Relaxed crystal structures

LaRu3B2 (P6/mmm), relaxed in revTPSS:
{"group": "P6/mmm", "cell": {"a": 5.553, "c": 3.002}, "sites": [["La", "1a", 0, 0, 0], ["Ru", "3g", 0.5, 0, 0.5], ["B", "2c", "1/3", "2/3", 0]]}

LaRu2B2 (Fddd), relaxed in revTPSS:
{"group": "Fddd", "origin": 2, "cell": {"a": 6.445, "b": 9.151, "c": 10.097}, "sites": [["La", "8a", 0.125, 0.125, 0.125], ["Ru", "16g", 0.125, 0.125, 0.4893], ["B", "16f", 0.125, 0.4456, 0.125]]}

LaRu2IrB2 (Cmmm), relaxed in r2SCAN:
{"group": "Cmmm", "cell": {"a": 5.654, "b": 9.637, "c": 2.999}, "sites": [["La", "2a", 0, 0, 0], ["Ir", "2c", 0.5, 0, 0.5], ["Ru", "4f", 0.25, 0.25, 0.5], ["B", "4i", 0, 0.3294, 0]]}

La3Ru4Ir4B6 (Fmmm), relaxed in r2SCAN:
{"group": "Fmmm", "cell": {"a": 5.601, "b": 9.81, "c": 17.497}, "sites": [["La", "4a", 0, 0, 0], ["La", "8i", 0, 0, 0.1781], ["Ru", "16j", 0.25, 0.25, 0.0847], ["Ir", "8i", 0, 0, 0.4122], ["Ir", "8f", 0.25, 0.25, 0.25], ["B", "8h", 0, 0.3304, 0], ["B", "16m", 0, 0.3333, 0.1685]]}

LaRuIrB2 (F222), relaxed in r2SCAN:
{"group": "F222", "cell": {"a": 6.32, "b": 9.251, "c": 10.414}, "sites": [["La", "4a", 0, 0, 0], ["La", "4c", 0.25, 0.25, 0.25], ["Ru", "8g", 0, 0, 0.3653], ["Ir", "8h", 0.25, 0.25, 0.8839], ["B", "8f", 0, 0.3264, 0], ["B", "8i", 0.25, 0.9298, 0.25]]}

La2RuOs3 (R-3m), relaxed in revTPSS:
{"group": "R-3m", "cell": {"a": 5.288, "c": 13.924}, "sites": [["La", "6c", 0, 0, 0.3746], ["Os", "9d", 0.5, 0, 0.5], ["Ru", "3a", 0, 0, 0]]}

LaIr3B2 (P6/mmm), relaxed in revTPSS:
{"group": "P6/mmm", "cell": {"a": 5.533, "c": 3.09}, "sites": [["La", "1a", 0, 0, 0], ["Ir", "3g", 0.5, 0, 0.5], ["B", "2c", "1/3", "2/3", 0]]}

LaCo2B2 (I4/mmm), relaxed in revTPSS:
{"group": "I4/mmm", "cell": {"a": 3.566, "c": 10.125}, "sites": [["La", "2a", 0, 0, 0], ["Co", "4d", 0, 0.5, 0.25], ["B", "4e", 0, 0, 0.3343]]}

LaRuOsB2 (F222), relaxed in r2SCAN:
{"group": "F222", "cell": {"a": 6.546, "b": 9.182, "c": 10.159}, "sites": [["La", "4a", 0, 0, 0], ["La", "4c", 0.25, 0.25, 0.25], ["Ru", "8g", 0, 0, 0.3637], ["Os", "8h", 0.25, 0.25, 0.887], ["B", "8f", 0, 0.3181, 0], ["B", "8i", 0.25, 0.9273, 0.25]]}

LaRuRhB2 (F222), relaxed in r2SCAN:
{"group": "F222", "cell": {"a": 6.304, "b": 9.236, "c": 10.393}, "sites": [["La", "4a", 0, 0, 0], ["La", "4c", 0.25, 0.25, 0.25], ["Ru", "8g", 0, 0, 0.365], ["Rh", "8h", 0.25, 0.25, 0.8831], ["B", "8f", 0, 0.3299, 0], ["B", "8i", 0.25, 0.9321, 0.25]]}

LaRu2RhB2 (Pmma), relaxed in r2SCAN:
{"group": "Pmma", "cell": {"a": 9.725, "b": 3.007, "c": 5.561}, "sites": [["La", "2f", 0.25, 0.5, 0.2558], ["Rh", "2a", 0, 0, 0], ["Ru", "2c", 0, 0, 0.5], ["Ru", "2e", 0.25, 0, 0.7538], ["B", "4j", 0.0866, 0.5, 0.7426]]}

LaRu2RhB2 (Cccm), relaxed in r2SCAN:
{"group": "Cccm", "cell": {"a": 5.562, "b": 9.726, "c": 6.005}, "sites": [["La", "4a", 0, 0, 0.25], ["Ru", "4d", 0, 0.5, 0], ["Rh", "4e", 0.25, 0.25, 0], ["Ru", "4f", 0.25, 0.75, 0], ["B", "8h", 0, 0.3359, 0.25]]}
